Relaxed structures: Im-3m Nb(110) on R-3m Bi2Se3(0001)

8 cells of Nb(110) on 4 of Bi2Se3(0001), with [3-31] along [10-10]; the film is strained by +1.2% and −4.1% in the plane and +2.3% along its normal. The learned potential PET-MAD placed the film on the substrate, for up to three pairs of terminations. DFT then relaxed up to 6 Å on each side of the interface, with the rest of the substrate held and the rest of the film rigid, and the same atoms of each slab alone.

The interface (Bi24Nb40Se36), relaxed in r2SCAN+rVV10:
100
Lattice="0 7.1838 0 -8.2951 0 0 0 0 51.84" pbc="T T F"
Se -8.287 0.007 6.698
Se -4.139 0.007 6.698
Se -6.213 3.599 6.698
Se -2.066 3.599 6.698
Bi -6.215 1.204 8.237
Bi -2.067 1.204 8.237
Bi -8.289 4.795 8.237
Bi -4.141 4.795 8.237
Se -8.29 2.398 10.174
Se -4.143 2.398 10.174
Se -6.216 5.99 10.174
Se -2.069 5.99 10.174
Bi -4.148 0 12.093
Bi 0 0 12.093
Bi -6.221 3.592 12.093
Bi -2.074 3.592 12.093
Se -6.221 1.197 13.651
Se -2.074 1.197 13.651
Se -4.148 4.789 13.651
Se 0 4.789 13.651
Se -4.148 2.395 16.398
Se 0 2.395 16.398
Se -6.221 5.986 16.398
Se -2.074 5.986 16.398
Bi -4.148 0 17.957
Bi 0 0 17.957
Bi -6.221 3.592 17.957
Bi -2.074 3.592 17.957
Se -6.221 1.197 19.892
Se -2.074 1.197 19.892
Se -4.148 4.789 19.892
Se 0 4.789 19.892
Bi -4.148 2.395 21.828
Bi 0 2.395 21.828
Bi -6.221 5.986 21.828
Bi -2.074 5.986 21.828
Se -4.148 0 23.387
Se 0 0 23.387
Se -6.221 3.592 23.387
Se -2.074 3.592 23.387
Se -6.221 1.197 26.133
Se -2.074 1.197 26.133
Se -4.148 4.789 26.133
Se 0 4.789 26.133
Bi -4.148 2.395 27.692
Bi 0 2.395 27.692
Bi -6.221 5.986 27.692
Bi -2.074 5.986 27.692
Se -0.045 0.02 29.474
Se -2.084 3.523 29.578
Se -4.143 7.125 29.665
Se -6.217 3.636 29.827
Bi -4.015 4.808 31.024
Bi -8.085 5.276 31.39
Bi -6.891 0.612 32.794
Bi -1.597 1.06 33.217
Se -4.827 6.119 33.738
Se -1.834 5.165 33.752
Se -4.151 2.68 33.897
Se -7.234 3.636 33.861
Nb -7.771 1.37 35.596
Nb -6.715 5.918 35.598
Nb -4.628 0.567 35.715
Nb -0.569 4.091 35.747
Nb -3.639 4.937 35.68
Nb -2.509 2.252 35.821
Nb -1.543 6.788 35.806
Nb -5.728 3.167 35.863
Nb -6.228 0.929 38.097
Nb -1.015 1.816 38.139
Nb -7.261 3.628 38.14
Nb -2.062 4.543 38.142
Nb -5.186 5.44 38.075
Nb -8.275 6.322 38.11
Nb -3.1 0.038 38.154
Nb -4.135 2.741 38.178
Nb -4.659 0.481 40.486
Nb -7.77 1.379 40.486
Nb -2.585 2.277 40.486
Nb -5.696 3.175 40.486
Nb -0.511 4.073 40.486
Nb -3.622 4.971 40.486
Nb -6.733 5.869 40.486
Nb -1.548 6.767 40.486
Nb -3.104 0.035 42.871
Nb -6.215 0.933 42.871
Nb -1.03 1.83 42.871
Nb -4.141 2.728 42.871
Nb -7.252 3.627 42.871
Nb -2.067 4.524 42.871
Nb -5.178 5.422 42.871
Nb -8.289 6.32 42.871
Nb -4.662 0.483 45.141
Nb -7.773 1.381 45.141
Nb -2.588 2.279 45.141
Nb -5.699 3.177 45.141
Nb -0.514 4.075 45.141
Nb -3.625 4.973 45.141
Nb -6.736 5.871 45.141
Nb -1.551 6.769 45.141

The strained slab of Im-3m Nb(110) alone (Nb40), relaxed in r2SCAN+rVV10:
40
Lattice="0 7.1838 0 -8.2951 0 0 0 0 22.4" pbc="T T F"
Nb -4.696 0.498 6.518
Nb -7.807 1.396 6.518
Nb -2.622 2.294 6.518
Nb -5.733 3.192 6.518
Nb -0.548 4.09 6.518
Nb -3.659 4.988 6.518
Nb -6.77 5.886 6.518
Nb -1.585 6.784 6.518
Nb -3.14 0.049 8.834
Nb -6.251 0.947 8.834
Nb -1.066 1.845 8.834
Nb -4.177 2.743 8.834
Nb -7.288 3.641 8.834
Nb -2.103 4.539 8.834
Nb -5.214 5.437 8.834
Nb -0.029 6.335 8.834
Nb -4.695 0.498 11.197
Nb -7.806 1.396 11.197
Nb -2.621 2.294 11.197
Nb -5.732 3.192 11.197
Nb -0.548 4.09 11.197
Nb -3.658 4.988 11.197
Nb -6.769 5.886 11.197
Nb -1.585 6.784 11.197
Nb -3.14 0.052 13.582
Nb -6.251 0.95 13.582
Nb -1.067 1.848 13.582
Nb -4.177 2.746 13.582
Nb -7.288 3.644 13.582
Nb -2.103 4.542 13.582
Nb -5.214 5.44 13.582
Nb -0.03 6.338 13.582
Nb -4.698 0.501 15.851
Nb -7.809 1.399 15.851
Nb -2.624 2.297 15.851
Nb -5.735 3.195 15.851
Nb -0.551 4.092 15.851
Nb -3.661 4.99 15.851
Nb -6.772 5.888 15.851
Nb -1.588 6.786 15.851
